Relaxed structures from a DFT study of the asymmetric 35.4° grain boundary (1 -4 1)/(-11 -4 5) (Σ27) in L12 Al3Li

They can include metastable forms and reference structures, such as a clean host or a free molecule. Learned potentials proposed many of the starting structures, and made any amorphous part.

A form of the boundary (285 Al and 95 Li atoms), relaxed in r2SCAN:
380
Lattice="13.2696 0 0.0014 -6.0317 15.3541 -0.0097 -0.0103 -4.6456 30.7329" pbc="T T T"
Al 6.635 0 0
Al 7.841 2.557 0.006
Al 9.048 5.128 0.006
Al -3.016 7.677 0
Al -1.807 10.208 -0.009
Al -0.599 12.779 -0.009
Li -0.612 1.859 0.479
Al 0.598 4.414 0.458
Li 1.8 6.97 0.457
Al 3.012 9.522 0.488
Li 4.218 12.088 0.491
Al 5.421 14.654 0.491
Al 4.217 1.136 0.903
Al 5.426 3.702 0.922
Al 6.629 6.259 0.934
Al 7.832 8.813 0.942
Al -4.223 11.366 0.931
Al -3.017 13.927 0.924
Li 9.043 0.43 1.444
Al 10.252 2.986 1.424
Li -1.814 5.544 1.427
Al -0.596 8.108 1.437
Li 0.604 10.654 1.429
Al 1.806 13.204 1.444
Al 0.6 -0.277 1.87
Al 1.793 2.287 1.859
Al 3.006 4.853 1.852
Al 4.203 7.394 1.886
Al 5.412 9.956 1.904
Al 6.62 12.518 1.894
Al 6.637 1.538 2.316
Li 7.854 4.124 2.309
Li -3.019 9.217 2.33
Al -1.792 11.789 2.31
Li -0.605 14.343 2.336
Al 9.035 6.674 2.357
Al 11.441 0.859 2.849
Al 0.596 5.986 2.836
Al 1.818 8.527 2.848
Al -0.625 3.417 2.857
Al 3.011 11.088 2.859
Al 4.203 13.665 2.857
Li 4.204 2.7 3.218
Li -4.255 12.955 3.226
Al 3.009 0.163 3.286
Al 5.405 5.272 3.278
Li 6.621 7.826 3.297
Al 7.815 10.371 3.292
Al 7.808 -0.562 3.785
Al 9.033 1.996 3.817
Al 10.209 4.543 3.784
Al -1.837 7.106 3.783
Al -0.616 9.666 3.797
Al 0.562 12.179 3.812
Li 0.623 1.272 4.191
Al 1.85 3.868 4.176
Li 5.424 11.555 4.233
Li 3.008 6.428 4.26
Al 4.27 8.948 4.321
Al 6.607 14.105 4.278
Al 6.629 3.135 4.509
Al -3.039 10.813 4.523
Al 5.389 0.59 4.626
Al 7.794 5.653 4.645
Al -1.856 13.344 4.588
Al 9.02 8.256 4.674
Al 11.417 2.411 5.203
Li -0.65 5.035 5.162
Li 1.79 10.019 5.201
Al 2.987 12.694 5.21
Li 10.181 -0.059 5.264
Al 0.57 7.522 5.265
Al 4.209 4.256 5.548
Al 5.466 6.82 5.647
Al 7.826 11.999 5.569
Al -4.207 14.504 5.597
Al 3.105 1.733 5.697
Al 6.766 9.424 5.774
Li 0.406 13.814 6.047
Al 10.081 6.127 6.119
Li -1.897 8.609 6.141
Al 7.646 0.946 6.179
Al 0.612 2.907 6.312
Al -0.941 11.285 6.35
Li 8.883 3.519 6.456
Al 4.275 10.596 6.492
Al -0.395 0.322 6.635
Al 1.773 5.413 6.588
Al 3.08 7.855 6.711
Al 5.299 13.323 6.664
Al -3.622 10.622 7.038
Al 6.153 3.134 7.059
Al -2.211 13.706 7.243
Al 1.533 11.703 7.306
Al 5.112 0.633 7.42
Al -1.822 3.884 7.448
Al 7.316 5.92 7.372
Al 8.723 8.188 7.46
Al 0.407 9.067 7.603
Al -0.671 6.473 7.698
Al 2.763 14.146 7.669
Li 4.487 5.505 7.933
Al 6.405 11.315 7.968
Al -4.767 13.115 7.966
Li 10.606 0.937 8.144
Li 2.301 0.623 8.203
Al 2.548 3.421 8.23
Li 5.897 8.434 8.339
Al 2.861 9.796 8.51
Al 0.011 2.245 8.695
Li 9.826 5.761 8.765
Li 0.043 13.441 8.804
Al -2.342 11.766 9.045
Li 7.518 1.137 9.058
Al 7.372 4.024 9.189
Li -2.262 8.888 9.166
Al 4.873 2.625 9.286
Li 8.496 10.301 9.331
Al -0.117 -0.314 9.413
Al 1.417 5.788 9.362
Al 4.828 13.568 9.442
Al 3.562 7.444 9.602
Al 9.786 3.055 9.801
Al 0.114 10.724 9.791
Al 2.406 12.252 9.783
Li -1.098 4.567 9.888
Al 4.911 0.111 10.235
Al 8.345 7.709 10.169
Li 2.436 -1.372 10.333
Al 6.028 6.251 10.266
Al 7.209 12.441 10.441
Li 4.85 10.924 10.514
Al 3.65 4.754 10.575
Li 0.041 7.986 10.622
Al 1.239 3.362 10.776
Al 9.663 0.416 10.87
Al -1.247 1.861 10.953
Al 2.398 9.576 11.027
Al 7.275 -0.97 11.132
Al -2.441 6.632 11.202
Al -1.175 12.863 11.279
Li 8.464 5.149 11.351
Al 6.035 3.694 11.505
Al -3.591 11.411 11.474
Al 7.233 9.85 11.626
Al 1.175 0.732 11.728
Li 3.601 2.177 11.663
Al 4.856 8.405 11.815
Li 12.028 -0.749 11.91
Al 2.361 6.945 11.97
Al 3.638 13.174 12.038
Al 0.032 5.503 12.081
Al 10.822 4.027 12.222
Li 1.193 11.75 12.243
Al 8.443 2.522 12.333
Al -1.179 10.214 12.276
Al 6.047 1.108 12.54
Li -3.62 8.795 12.483
Al 3.613 -0.37 12.679
Al 7.226 7.259 12.678
Al 1.19 -1.856 12.836
Li 4.82 5.817 12.881
Al 6.022 12.014 12.985
Al 2.408 4.344 13.059
Li -0.028 2.896 13.211
Al 3.629 10.567 13.189
Al 10.81 1.387 13.352
Al -1.216 7.658 13.428
Al 1.165 9.087 13.37
Li 8.458 -0.061 13.481
Al 6.044 -1.491 13.624
Al 9.661 6.164 13.647
Al 7.255 4.679 13.817
Li -2.405 12.388 13.779
Al -4.841 10.906 13.943
Al 4.822 3.201 13.971
Al 2.396 1.733 14.121
Li 6.048 9.422 14.135
Al -0.016 0.268 14.25
Al 3.614 7.967 14.276
Al 10.855 -1.199 14.436
Li 1.186 6.488 14.443
Al -1.217 5.039 14.577
Al 2.414 12.699 14.585
Li 9.649 3.539 14.737
Al -0.02 11.237 14.718
Al 7.261 2.07 14.876
Al -2.406 9.776 14.854
Li 4.83 0.595 15.045
Al 8.454 8.294 15.033
Al 2.395 -0.871 15.207
Al 6.04 6.812 15.193
Al 3.615 5.345 15.365
Li 7.234 13.022 15.357
Al 1.191 3.879 15.538
Al 4.836 11.562 15.523
Al -1.223 2.397 15.697
Li 2.401 10.095 15.685
Al 9.637 0.914 15.876
Al -0.03 8.62 15.854
Al 7.25 -0.547 16.012
Li -2.418 7.152 15.993
Al 4.817 -2.009 16.146
Al 8.448 5.652 16.153
Li 6.045 4.203 16.287
Al -3.624 11.889 16.295
Al 3.617 2.724 16.454
Al 7.247 10.422 16.48
Li 1.182 1.268 16.595
Al 4.835 8.957 16.61
Al 12.072 -0.216 16.787
Al 2.409 7.49 16.76
Al -0.024 6.011 16.913
Li 9.636 -1.697 16.951
Al -2.43 4.526 17.083
Al 1.186 12.182 17.106
Li -1.228 10.751 17.249
Al 8.447 3.032 17.302
Al 6.066 1.603 17.36
Al -3.58 9.303 17.378
Al 3.601 0.124 17.541
Li 7.259 7.795 17.519
Al 1.209 -1.323 17.745
Al 4.823 6.347 17.672
Li 2.411 4.874 17.85
Al 6.041 12.547 17.895
Al 0.004 3.432 18.053
Al 3.618 11.061 18.051
Li 10.851 1.896 18.247
Al 1.184 9.582 18.19
Al -1.212 8.169 18.397
Li 6.038 -1.059 18.487
Al 8.41 0.476 18.454
Al -3.591 6.663 18.508
Al 7.199 5.188 18.649
Al 3.593 -2.484 18.692
Al 4.87 3.746 18.76
Li -4.797 11.44 18.82
Al 2.375 2.285 18.915
Al 6.056 9.958 19.003
Al -0.002 0.841 19.104
Li 3.63 8.514 19.067
Al 1.196 6.997 19.225
Al 10.822 -0.72 19.256
Li -1.233 5.542 19.379
Al 8.406 -2.173 19.451
Al 9.672 4.059 19.528
Al -0.044 11.661 19.598
Al 4.833 1.114 19.703
Al 8.478 8.83 19.778
Al -2.432 10.274 19.86
Al 5.992 7.328 19.954
Li 7.19 2.704 20.109
Li 2.381 -0.233 20.216
Al 3.581 5.937 20.156
Al 0.022 -1.751 20.289
Li 4.795 12.063 20.397
Al 1.203 4.439 20.464
Al 2.32 10.58 20.495
Al -1.114 2.982 20.561
Li 8.329 6.123 20.842
Al 4.825 -1.561 20.947
Al 7.117 -0.034 20.939
Al -2.555 7.636 20.929
Al 3.669 3.247 21.128
Al 2.403 -2.878 21.288
Al 7.348 11.004 21.317
Li -1.265 0.39 21.399
Al 5.814 4.903 21.369
Al 2.358 8.065 21.444
Al -0.141 6.667 21.541
Li 9.493 1.802 21.564
Al 9.573 -1.076 21.685
Li -0.287 9.554 21.672
Li 7.188 -2.751 21.926
Li -2.595 4.929 21.966
Al 7.22 8.446 22.035
Al 4.37 0.895 22.22
Li 1.334 2.257 22.391
Al 4.683 7.269 22.5
Li 4.93 10.068 22.527
Li -3.375 9.754 22.586
Al 11.998 -2.424 22.764
Al 0.826 -0.624 22.762
Li 2.744 5.186 22.797
Al 7.902 4.217 23.032
Al 4.468 -3.455 23.061
Al 6.824 1.623 23.127
Al -1.492 2.503 23.27
Al 9.053 6.806 23.282
Al 2.119 10.058 23.31
Al 5.698 -1.013 23.424
Al -0.085 4.77 23.358
Al 9.442 -3.016 23.487
Al 10.853 0.068 23.692
Al 1.078 7.556 23.671
Al 4.151 2.835 24.019
Al 1.932 -2.632 24.066
Al 5.458 5.277 24.142
Al 7.626 10.368 24.096
Al 2.956 0.095 24.238
Li -1.653 7.171 24.274
Al 8.172 -0.595 24.38
Al 6.619 7.783 24.418
Li 9.128 2.082 24.589
Al -2.85 4.564 24.611
Al -0.415 9.744 24.551
Li 6.825 -3.124 24.683
Al 0.465 1.267 24.956
Al 4.125 8.958 25.033
Al 1.765 3.87 25.083
Al 5.406 11.54 25.124
Al -0.595 -1.308 25.161
Al 3.022 6.435 25.182
Al 4.244 -2.003 25.52
Li 5.441 0.672 25.529
Al 6.661 3.169 25.465
Al -4.186 8.28 25.527
Li -2.951 10.75 25.467
Li 7.881 5.655 25.569
Al 9.087 -2.654 26.142
Al -1.789 2.434 26.056
Al -0.563 5.037 26.085
Al 1.842 10.101 26.104
Al 10.27 -0.123 26.207
Al 0.601 7.556 26.221
Al 2.961 1.742 26.409
Al 0.624 -3.415 26.453
Li 1.807 -0.865 26.497
Li 4.223 4.263 26.471
Li 6.608 9.419 26.539
Al 5.381 6.822 26.555
Al 6.669 -1.489 26.918
Al 7.847 1.024 26.933
Al 9.068 3.585 26.948
Al -2.978 6.148 26.946
Al -1.802 8.694 26.913
Al -0.577 11.252 26.945
Al -0.584 0.319 27.438
Li 0.61 2.865 27.433
Al 4.222 10.528 27.445
Li 11.486 -2.265 27.504
Al 1.826 5.418 27.453
Li 3.027 7.99 27.513
Al 3.028 -2.974 27.873
Al 4.22 -0.397 27.871
Al 5.413 2.164 27.882
Al 6.634 4.704 27.894
Al 7.856 7.273 27.873
Al -4.21 9.832 27.881
Li 7.836 -3.653 28.394
Al 9.023 -1.098 28.42
Li 10.25 1.473 28.4
Al -1.804 4.017 28.373
Li -0.623 6.566 28.422
Al 0.594 9.152 28.414
Al 0.611 -1.827 28.837
Al 1.819 0.735 28.826
Al 3.028 3.297 28.845
Al 4.225 5.837 28.878
Al 5.438 8.403 28.871
Al 6.631 10.967 28.861
Al 5.425 -2.513 29.286
Li 6.627 0.036 29.301
Al 7.827 2.582 29.293
Li 9.045 5.147 29.303
Al -3.021 7.704 29.306
Li -1.812 10.26 29.286
Al 10.248 -3.236 29.806
Al 11.454 -0.676 29.799
Al -0.601 1.877 29.788
Al 0.602 4.432 29.796
Al 1.805 6.989 29.809
Al 3.014 9.555 29.827
Al 1.81 -3.964 30.239
Li 3.013 -1.397 30.24
Al 4.219 1.168 30.242
Li 5.431 3.721 30.273
Al 6.633 6.277 30.272
Li 7.843 8.831 30.251

A form of the boundary (285 Al and 95 Li atoms), relaxed in r2SCAN:
380
Lattice="13.2696 0 0.0116 -6.0317 15.3541 -0.007 -0.0355 -4.5861 30.7085" pbc="T T T"
Al 7.844 2.557 0.007
Al 9.051 5.124 0.007
Al -3.016 7.677 0
Li -0.611 1.854 0.481
Al 0.598 4.409 0.462
Li 1.8 6.97 0.464
Al 3.007 9.522 0.487
Li 4.219 12.091 0.49
Al 5.422 14.653 0.485
Al 4.221 1.134 0.907
Al 5.429 3.697 0.917
Al 6.636 6.253 0.927
Al 7.834 8.813 0.934
Al -4.219 11.373 0.922
Al -3.016 13.929 0.924
Li 9.043 0.429 1.443
Al 10.254 2.983 1.432
Li -1.813 5.546 1.435
Al -0.602 8.117 1.445
Li 0.6 10.663 1.435
Al 1.804 13.206 1.445
Al 1.793 2.285 1.859
Al 3.009 4.852 1.853
Al 4.208 7.398 1.888
Al 5.415 9.954 1.888
Al 6.625 12.523 1.881
Al -5.436 15.073 1.863
Al 6.638 1.536 2.322
Li 7.857 4.115 2.319
Li -3.019 9.224 2.33
Al -1.793 11.794 2.313
Li -0.602 14.341 2.341
Al 9.044 6.669 2.356
Al 11.445 0.851 2.844
Al 0.595 5.995 2.839
Al 1.81 8.534 2.847
Al -0.622 3.417 2.851
Al 3.011 11.09 2.858
Al 4.21 13.666 2.855
Li 4.201 2.698 3.219
Li -4.254 12.953 3.23
Al 3.013 0.16 3.285
Al 5.413 5.268 3.271
Li 6.63 7.822 3.272
Al 7.818 10.371 3.278
Al 9.035 1.983 3.83
Al 10.22 4.534 3.797
Al -1.839 7.114 3.794
Al -0.616 9.681 3.815
Al 0.577 12.186 3.82
Al 1.781 14.786 3.786
Li 0.628 1.275 4.188
Al 1.844 3.876 4.178
Li 2.994 6.426 4.242
Li 5.436 11.555 4.206
Al 4.257 8.938 4.294
Al 6.606 14.103 4.277
Al 6.626 3.132 4.522
Al -3.043 10.82 4.535
Al 5.394 0.587 4.629
Al 7.805 5.647 4.644
Al -1.85 13.346 4.604
Al 9.02 8.256 4.67
Al 11.429 2.388 5.194
Li -0.645 5.04 5.165
Li 1.825 10.024 5.209
Al 3.013 12.696 5.21
Li 10.211 -0.089 5.279
Al 0.577 7.541 5.265
Al 4.196 4.257 5.555
Al 5.482 6.811 5.613
Al 7.805 11.99 5.563
Al -4.205 14.499 5.579
Al 3.102 1.733 5.691
Al 6.738 9.382 5.7
Al 10.082 6.142 6.13
Li 0.41 13.806 6.056
Al 7.652 0.937 6.183
Li -1.899 8.636 6.157
Al 0.621 2.904 6.313
Li 8.878 3.519 6.442
Al 4.351 10.599 6.45
Al -0.932 11.296 6.366
Al -0.394 0.293 6.642
Al 1.77 5.438 6.613
Al 3.096 7.843 6.692
Al 5.378 13.247 6.696
Al -3.64 10.666 7.049
Al 6.165 3.152 7.07
Al 1.55 11.691 7.312
Al -2.246 13.714 7.263
Al 5.095 0.651 7.415
Al -1.845 3.885 7.426
Al 7.335 5.91 7.362
Al 8.656 8.242 7.452
Al 0.464 9.054 7.635
Al 2.796 14.135 7.65
Al -0.689 6.484 7.697
Al 4.52 5.547 7.904
Li 6.5 11.143 7.989
Al -4.844 13.139 7.958
Li 10.6 0.963 8.137
Li 2.265 0.643 8.18
Al 2.522 3.447 8.239
Li 5.799 8.296 8.211
Al 2.961 9.834 8.482
Al -0.029 2.271 8.686
Li 9.807 5.786 8.765
Li 0.039 13.452 8.797
Li 7.513 1.133 9.044
Li -2.248 8.897 9.132
Al -2.323 11.777 9.064
Al 7.388 4.021 9.194
Al 4.861 2.653 9.275
Al -0.125 -0.266 9.44
Al 1.36 5.802 9.383
Li 8.6 10.342 9.384
Al 4.835 13.61 9.448
Li 3.514 7.462 9.558
Al 9.794 3.072 9.803
Al 0.117 10.749 9.787
Al 2.406 12.285 9.775
Al -1.124 4.644 9.857
Al 8.316 7.744 10.144
Al 4.905 0.136 10.226
Al 6.035 6.253 10.235
Li 2.435 -1.341 10.31
Al 7.215 12.493 10.444
Al 3.626 4.812 10.52
Li 4.824 10.98 10.553
Li 0.05 8.046 10.661
Al 1.21 3.38 10.762
Al 9.662 0.444 10.877
Al -1.248 1.898 10.965
Al 2.418 9.602 10.996
Al 7.267 -0.938 11.132
Al -2.454 6.665 11.169
Li 8.444 5.19 11.345
Al -1.168 12.902 11.285
Al 6.012 3.735 11.493
Al -3.568 11.459 11.496
Li 3.598 2.223 11.647
Al 7.211 9.901 11.582
Al 1.175 0.778 11.725
Al 4.855 8.421 11.754
Li 12.025 -0.72 11.913
Al 2.365 6.968 11.902
Al 3.631 13.215 12.036
Al 0.023 5.533 12.112
Al 10.814 4.054 12.235
Li 1.207 11.771 12.227
Al 8.425 2.561 12.31
Al -1.175 10.257 12.278
Li -3.623 8.844 12.443
Al 6.033 1.143 12.531
Al 3.608 -0.334 12.67
Al 7.234 7.3 12.671
Al 1.183 -1.826 12.821
Li 4.811 5.858 12.844
Al 2.409 4.393 13.041
Al 6.019 12.055 12.99
Li -0.032 2.921 13.226
Al 3.628 10.603 13.173
Al 1.169 9.115 13.347
Al 10.804 1.421 13.352
Al -1.219 7.691 13.407
Li 8.447 -0.019 13.481
Al 6.039 -1.461 13.62
Al 9.661 6.195 13.628
Al 7.251 4.719 13.804
Li -2.41 12.427 13.786
Al -4.847 10.941 13.929
Al 4.815 3.243 13.966
Al 2.392 1.772 14.114
Li 6.042 9.448 14.098
Al -0.018 0.304 14.246
Al 3.62 7.993 14.246
Al 10.847 -1.16 14.43
Li 1.197 6.535 14.42
Al -1.228 5.072 14.577
Al 2.41 12.731 14.569
Li 9.642 3.571 14.742
Al -0.014 11.267 14.694
Al -2.41 9.812 14.833
Al 7.249 2.111 14.864
Li 4.827 0.639 15.036
Al 8.455 8.324 15.006
Al 2.399 -0.827 15.203
Al 6.037 6.839 15.181
Li -6.036 13.059 15.347
Al 3.615 5.382 15.354
Al 1.192 3.926 15.527
Al 4.83 11.592 15.505
Al -1.225 2.441 15.702
Li 2.402 10.126 15.672
Al -0.02 8.653 15.844
Al 9.639 0.953 15.875
Al 7.244 -0.502 16.014
Li -2.413 7.194 15.966
Al 4.82 -1.966 16.139
Al 8.458 5.692 16.131
Li 6.032 4.229 16.288
Al -3.618 11.924 16.278
Al 3.609 2.772 16.462
Al 7.248 10.46 16.462
Li 1.187 1.317 16.611
Al 4.837 8.992 16.594
Al 2.415 7.522 16.742
Al 12.077 -0.177 16.779
Li 9.639 -1.662 16.922
Al -0.021 6.046 16.904
Al -2.432 4.569 17.08
Al 1.191 12.226 17.088
Li -1.218 10.784 17.227
Al 8.449 3.073 17.301
Al 6.061 1.649 17.361
Al -3.575 9.344 17.356
Al 3.602 0.161 17.535
Li 7.262 7.844 17.482
Al 1.21 -1.291 17.718
Al 4.82 6.371 17.667
Li 2.418 4.907 17.864
Al 6.046 12.591 17.887
Al -0.005 3.465 18.037
Al 3.621 11.099 18.038
Al 1.196 9.621 18.177
Li 10.852 1.921 18.265
Al 8.405 0.507 18.43
Al -1.196 8.204 18.398
Li 6.022 -1.007 18.481
Al -3.585 6.71 18.473
Al 7.206 5.231 18.596
Al 3.598 -2.45 18.672
Al 4.864 3.797 18.806
Li -4.796 11.485 18.795
Al 2.374 2.344 18.954
Al 6.054 9.987 18.983
Al 0.018 0.863 19.126
Li 3.631 8.542 19.061
Al 10.797 -0.695 19.212
Al 1.218 7.03 19.215
Al 8.397 -2.138 19.423
Li -1.215 5.575 19.363
Al 9.683 4.1 19.539
Al -0.038 11.703 19.576
Al 4.812 1.163 19.712
Al 8.477 8.867 19.743
Al -2.433 10.321 19.831
Al 6.02 7.384 19.946
Li 7.179 2.719 20.047
Li 2.405 -0.215 20.155
Al 3.604 5.953 20.188
Al 0.014 -1.728 20.264
Li 4.794 12.105 20.398
Al 1.195 4.512 20.473
Al 2.324 10.628 20.482
Al -1.087 3.02 20.564
Al 4.824 -1.52 20.933
Al 7.112 0.015 20.921
Al 8.354 6.12 20.851
Al -2.564 7.693 20.905
Li 3.715 3.303 21.15
Al 2.394 -2.845 21.26
Li -1.371 0.422 21.324
Al 5.87 4.963 21.325
Al 7.355 11.03 21.269
Al 2.368 8.111 21.433
Al -0.159 6.744 21.514
Al 9.552 -1.012 21.644
Li 9.477 1.867 21.576
Li -0.284 9.632 21.664
Li 7.19 -2.688 21.911
Li -2.578 4.978 21.943
Al 7.259 8.494 22.022
Al 4.268 0.931 22.226
Li 1.431 2.469 22.497
Al 4.707 7.318 22.469
Li 4.965 10.122 22.528
Li -3.371 9.802 22.571
Li 0.729 -0.378 22.719
Al 12.073 -2.374 22.75
Al 2.71 5.218 22.804
Al 7.918 4.281 23.011
Al 4.434 -3.37 23.058
Al 6.766 1.711 23.073
Al -1.426 2.522 23.257
Al -0.105 4.855 23.346
Al 9.075 6.88 23.282
Al 2.134 10.113 23.293
Al 9.475 -2.949 23.445
Al 5.68 -0.926 23.396
Al 1.065 7.612 23.638
Al 10.869 0.099 23.659
Al 1.851 -2.482 24.012
Al 4.133 2.922 24.016
Al 5.46 5.326 24.095
Al 7.624 10.471 24.066
Al 8.162 -0.532 24.342
Al 2.879 0.166 24.258
Li -1.649 7.245 24.266
Al 6.609 7.861 24.395
Al -0.423 9.828 24.525
Li 9.129 2.129 24.551
Al -2.853 4.623 24.578
Li 6.819 -3.042 24.652
Al 0.491 1.382 25.008
Al 4.127 9.032 25.017
Al 11.434 -3.735 25.129
Al -0.575 -1.225 25.145
Al 1.747 3.954 25.095
Al 3.033 6.508 25.153
Al 6.652 3.224 25.443
Li -2.981 10.854 25.429
Al 4.217 -1.931 25.498
Li 5.404 0.741 25.499
Li 7.874 5.724 25.544
Al -4.2 8.376 25.514
Al -1.791 2.508 26.038
Al 9.08 -2.582 26.104
Al -0.576 5.118 26.064
Al 1.835 10.178 26.079
Al 10.272 -0.055 26.173
Al 0.603 7.632 26.186
Al 0.623 -3.338 26.431
Al 2.972 1.827 26.414
Li 1.794 -0.79 26.502
Li 4.235 4.339 26.466
Al 5.385 6.889 26.53
Li 6.602 9.49 26.52
Al 5.449 -4.021 26.922
Al 6.653 -1.422 26.888
Al 7.845 1.084 26.893
Al 9.068 3.651 26.914
Al -2.991 6.231 26.911
Al -1.805 8.782 26.878
Al -0.588 0.394 27.43
Li 0.6 2.943 27.437
Al 1.817 5.497 27.437
Al 4.216 10.604 27.423
Li 11.483 -2.188 27.478
Li 3.028 8.067 27.489
Al 3.02 -2.902 27.853
Al 4.218 -0.326 27.85
Al 5.419 2.23 27.861
Al 6.634 4.77 27.869
Al 7.851 7.348 27.857
Al -4.215 9.914 27.865
Li 7.831 -3.576 28.367
Al 9.022 -1.03 28.395
Li 10.248 1.541 28.378
Al -1.814 4.096 28.352
Li -0.628 6.649 28.389
Al 0.592 9.229 28.386
Al 0.604 -1.758 28.827
Al 1.815 0.811 28.821
Al 3.021 3.366 28.82
Al 5.436 8.48 28.849
Al 6.634 11.046 28.838
Al 4.22 5.913 28.855
Al 5.425 -2.441 29.263
Li 6.63 0.102 29.273
Al 7.831 2.647 29.263
Li 9.043 5.219 29.273
Al -3.025 7.782 29.276
Li -1.814 10.336 29.265
Al 10.245 -3.164 29.784
Al 11.449 -0.608 29.786
Al -0.605 1.951 29.774
Al 0.593 4.512 29.781
Al 1.8 7.068 29.791
Al 3.008 9.631 29.801
Al 1.808 -3.889 30.223
Li 3.011 -1.326 30.218
Al 4.222 1.243 30.221
Li 5.43 3.794 30.244
Al 6.631 6.356 30.246
Li 7.841 8.911 30.227
Al 6.599 -4.586 30.709
Al -1.822 5.641 30.701
Al -0.615 8.208 30.701
